Relaxed crystal structures

Sr3Ti2O7 (I4/mmm), relaxed in r2SCAN+U+rVV10:
{"group": "I4/mmm", "cell": {"a": 3.893, "c": 20.305}, "sites": [["Sr", "2a", 0, 0, 0], ["Sr", "4e", 0, 0, 0.1846], ["Ti", "4e", 0, 0, 0.4025], ["O", "2b", 0, 0, 0.5], ["O", "4e", 0, 0, 0.3062], ["O", "8g", 0, 0.5, 0.0961]]}

Ti2SnO6 (P-31m), relaxed in r2SCAN+U+rVV10:
{"group": "P-31m", "cell": {"a": 5.015, "c": 4.425}, "sites": [["Ti", "2c", "1/3", "2/3", 0], ["Sn", "1b", 0, 0, 0.5], ["O", "6k", 0.3435, 0, 0.2364]]}

Ti2SnO6 (P42/mnm), relaxed in r2SCAN+U+rVV10:
{"group": "P4_2/mnm", "cell": {"a": 4.639, "c": 9.137}, "sites": [["Sn", "2a", 0, 0, 0], ["Ti", "4e", 0, 0, 0.3341], ["O", "4f", 0.3119, 0.3119, 0], ["O", "8j", 0.3, 0.3, 0.327]]}

TiO2 (P42/mnm), relaxed in r2SCAN+U+rVV10:
{"group": "P4_2/mnm", "cell": {"a": 4.584, "c": 2.964}, "sites": [["Ti", "2a", 0, 0, 0], ["O", "4f", 0.3045, 0.3045, 0]]}

Ti3SnO8 (P2), relaxed in r2SCAN+U+rVV10:
{"group": "P2", "cell": {"a": 4.592, "b": 5.57, "c": 4.974, "beta": 90.5}, "sites": [["Ti", "1a", 0, 0, 0], ["Ti", "1b", 0, 0.66, 0.5], ["Ti", "1c", 0.5, 0.5125, 0], ["Sn", "1d", 0.5, 0.1595, 0.5], ["O", "2e", 0.2197, 0.9312, 0.6772], ["O", "2e", 0.2321, 0.7091, 0.1748], ["O", "2e", 0.2653, 0.2126, 0.1554], ["O", "2e", 0.269, 0.4464, 0.674]]}

Ti3SnO8 (Cmmm), relaxed in r2SCAN+U+rVV10:
{"group": "Cmmm", "cell": {"a": 6.54, "b": 6.541, "c": 6.055}, "sites": [["Sn", "2a", 0, 0, 0], ["Ti", "2d", 0, 0, 0.5], ["Ti", "4l", 0, 0.5, 0.2546], ["O", "4g", 0.3119, 0, 0], ["O", "4h", 0.305, 0, 0.5], ["O", "8n", 0, 0.1997, 0.261]]}

Ti2SnO6 (Pbcn), relaxed in r2SCAN+U+rVV10:
{"group": "Pbcn", "cell": {"a": 13.797, "b": 5.575, "c": 5.008}, "sites": [["Sn", "4c", 0, 0.1765, 0.25], ["Ti", "8d", 0.1693, 0.3348, 0.7423], ["O", "8d", 0.0799, 0.1151, 0.5885], ["O", "8d", 0.0934, 0.3972, 0.0612], ["O", "8d", 0.2426, 0.3782, 0.409]]}
